Relaxed surfaces of HfPd6Na (P4/mmm)

Miller indices refer to the conventional cell with roughly a = 5.7 Å, c = 3.9 Å. A slab's termination, or an adsorbate's site, needn't be the most stable one. Unless it was free, the lattice is the bulk crystal's, which may come from another functional.

A (100) slab (6 Hf, 6 Na and 36 Pd atoms), relaxed in r2SCAN:
48
Lattice="5.7148 0 0 0 7.7615 0 0 0 32.1445" pbc="T T F"
Na 2.857 0 7.196
Pd 0 0 7.787
Pd 1.393 2.028 8.994
Pd 4.322 2.028 8.994
Pd 1.393 5.734 8.994
Pd 4.322 5.734 8.994
Pd 2.857 0 10.237
Pd 2.857 3.881 10.335
Hf 0 0 10.406
Hf 0 3.881 10.45
Pd 1.404 1.922 11.765
Pd 4.311 1.922 11.765
Pd 1.404 5.84 11.765
Pd 4.311 5.84 11.765
Na 2.857 0 13.203
Pd 0 3.881 13.218
Na 2.857 3.881 13.205
Pd 0 0 13.25
Pd 1.399 1.946 14.679
Pd 4.316 1.946 14.679
Pd 1.399 5.815 14.679
Pd 4.316 5.815 14.679
Hf 0 0 16.075
Pd 2.857 0 16.073
Hf 0 3.881 16.07
Pd 2.857 3.881 16.072
Pd 1.399 1.935 17.465
Pd 4.316 1.935 17.465
Pd 1.399 5.827 17.465
Pd 4.316 5.827 17.465
Pd 0 0 18.927
Na 2.857 0 18.94
Pd 0 3.881 18.894
Na 2.857 3.881 18.941
Pd 1.404 1.959 20.379
Pd 4.311 1.959 20.379
Pd 1.404 5.803 20.379
Pd 4.311 5.803 20.379
Hf 0 0 21.694
Hf 0 3.881 21.738
Pd 2.857 0 21.81
Pd 2.857 3.881 21.908
Pd 1.393 1.853 23.151
Pd 4.322 1.853 23.151
Pd 1.393 5.908 23.151
Pd 4.322 5.908 23.151
Pd 0 3.881 24.358
Na 2.857 3.881 24.949

A (100) slab (3 Hf, 3 Na and 18 Pd atoms), relaxed in r2SCAN with the first 12 atoms held:
24
Lattice="3.8808 0 0 0 5.7148 0 0 0 30.6792" pbc="T T F"
Pd 1.94 1.392 11.75
Pd 1.94 4.323 11.75
Pd 0 0 13.215
Na 0 2.857 13.215
Pd 1.94 1.392 14.68
Pd 1.94 4.323 14.68
Hf 0 0 16.072
Pd 0 2.857 16.072
Pd 1.94 1.392 17.464
Pd 1.94 4.323 17.464
Pd 0 0 18.93
Na 0 2.857 18.93
Na 0 2.857 7.158
Pd 0 0 7.708
Pd 1.94 1.427 8.963
Pd 1.94 4.288 8.963
Pd 0 2.857 10.282
Hf 0 0 10.388
Pd 1.94 1.398 20.378
Pd 1.94 4.317 20.378
Hf 0 0 21.732
Pd 0 2.857 21.812
Pd 1.94 1.38 23.109
Pd 1.94 4.335 23.109

A (201) slab (5 Hf, 5 Na and 30 Pd atoms), relaxed in r2SCAN:
40
Lattice="5.7148 0 0 0 9.6385 0 0 0 24.2629" pbc="T T F"
Na 2.857 7.936 6.914
Pd 2.857 3.107 7.546
Pd 1.373 5.422 7.527
Pd 4.342 5.422 7.527
Pd 1.371 0.786 7.58
Pd 4.344 0.786 7.58
Pd 0 7.888 7.603
Hf 0 3.078 7.785
Pd 2.857 6.284 9.713
Pd 1.412 3.877 9.848
Pd 4.303 3.877 9.848
Hf 0 6.273 9.809
Pd 1.42 8.648 9.826
Pd 4.295 8.648 9.826
Pd 0 1.432 9.924
Na 2.857 1.444 9.869
Pd 1.404 6.98 12.043
Pd 4.311 6.98 12.043
Pd 0 4.556 12.131
Na 2.857 4.556 12.131
Hf 0 9.375 12.131
Pd 2.857 9.375 12.131
Pd 1.404 2.132 12.22
Pd 4.311 2.132 12.22
Pd 0 7.68 14.338
Pd 1.42 0.464 14.436
Pd 4.295 0.464 14.436
Pd 1.412 5.235 14.415
Pd 4.303 5.235 14.415
Na 2.857 7.668 14.394
Hf 0 2.839 14.453
Pd 2.857 2.827 14.55
Hf 0 6.034 16.478
Pd 0 1.224 16.66
Pd 1.373 3.689 16.736
Pd 4.342 3.689 16.736
Pd 2.857 6.005 16.717
Pd 1.371 8.326 16.683
Pd 4.344 8.326 16.683
Na 2.857 1.176 17.349

A (310) slab (6 Hf, 6 Na and 36 Pd atoms), relaxed in r2SCAN with the first 20 atoms held:
48
Lattice="3.8808 0 0 0 18.0719 0 0 0 27.6272" pbc="T T F"
Pd 1.94 13.577 11.949
Na 0 0 11.995
Pd 1.94 4.495 12.041
Hf 0 9.036 11.995
Pd 1.94 1.853 12.922
Pd 0 6.325 12.898
Pd 1.94 10.797 12.875
Pd 0 15.361 12.898
Hf 0 3.614 13.802
Pd 1.94 8.156 13.756
Na 0 12.65 13.802
Pd 1.94 17.145 13.848
Pd 0 0.904 14.706
Pd 1.94 5.375 14.682
Pd 0 9.94 14.706
Pd 1.94 14.504 14.729
Pd 1.94 2.734 15.563
Na 0 7.229 15.609
Hf 0 16.265 15.609
Pd 1.94 11.724 15.656
Pd 1.94 0.143 7.615
Pd 1.94 15.312 8.495
Hf 0 1.683 8.635
Pd 1.94 3.441 9.28
Pd 0 17.128 9.256
Pd 1.94 12.697 9.366
Na 0 5.663 9.719
Pd 1.94 0.87 10.242
Pd 1.94 9.884 10.277
Hf 0 14.449 10.252
Pd 0 2.78 11.093
Pd 0 11.71 11.058
Pd 1.94 16.21 11.082
Pd 1.94 7.262 11.184
Pd 1.94 0.003 16.471
Pd 0 4.563 16.452
Pd 1.94 9.034 16.469
Pd 0 13.565 16.599
Pd 1.94 6.306 17.394
Hf 0 10.779 17.374
Pd 1.94 15.334 17.4
Na 0 1.966 17.732
Pd 0 17.101 18.126
Pd 0 8.117 18.232
Pd 1.94 12.591 18.297
Pd 1.94 9.829 19.101
Na 0 14.481 19.552
Pd 0 11.524 19.907

A (101) slab (8 Hf, 8 Na and 48 Pd atoms), relaxed in r2SCAN:
64
Lattice="5.7148 0 0 0 13.8159 0 0 0 27.842" pbc="T T F"
Na 2.857 11.133 7.141
Pd 0 11.439 7.704
Pd 1.396 13.79 8.337
Pd 4.319 13.79 8.337
Pd 1.379 6.956 8.389
Pd 4.336 6.956 8.389
Pd 2.857 2.172 9.1
Hf 0 9.1 9.201
Pd 2.857 9.071 9.157
Hf 0 2.094 9.287
Pd 1.381 4.403 9.787
Pd 4.333 4.403 9.787
Pd 1.442 11.318 9.942
Pd 4.273 11.318 9.942
Na 2.857 6.693 10.742
Pd 0 13.6 10.726
Na 2.857 13.64 10.72
Pd 0 6.669 10.752
Pd 1.405 2.137 11.5
Pd 4.31 2.137 11.5
Pd 1.391 9.022 11.523
Pd 4.324 9.022 11.523
Hf 0 4.388 12.261
Pd 2.857 4.368 12.268
Hf 0 11.25 12.335
Pd 2.857 11.274 12.341
Pd 1.39 13.51 13.129
Pd 4.325 13.51 13.129
Pd 1.395 6.606 13.175
Pd 4.32 6.606 13.175
Pd 0 2.001 13.904
Na 2.857 1.996 13.914
Pd 0 8.9 13.938
Na 2.857 8.905 13.928
Pd 1.395 4.295 14.667
Pd 4.32 4.295 14.667
Pd 1.39 11.207 14.713
Pd 4.325 11.207 14.713
Pd 2.857 13.443 15.501
Hf 0 13.467 15.507
Hf 0 6.513 15.581
Pd 2.857 6.533 15.574
Pd 1.391 1.879 16.319
Pd 4.324 1.879 16.319
Pd 1.405 8.764 16.342
Pd 4.31 8.764 16.342
Pd 0 4.231 17.09
Na 2.857 4.207 17.1
Pd 0 11.117 17.116
Na 2.857 11.076 17.122
Pd 1.442 13.398 17.9
Pd 4.273 13.398 17.9
Pd 1.381 6.498 18.055
Pd 4.333 6.498 18.055
Hf 0 1.8 18.641
Hf 0 8.807 18.555
Pd 2.857 1.83 18.685
Pd 2.857 8.729 18.742
Pd 1.379 3.945 19.453
Pd 4.336 3.945 19.453
Pd 1.396 10.927 19.505
Pd 4.319 10.927 19.505
Pd 0 13.277 20.138
Na 2.857 13.584 20.701
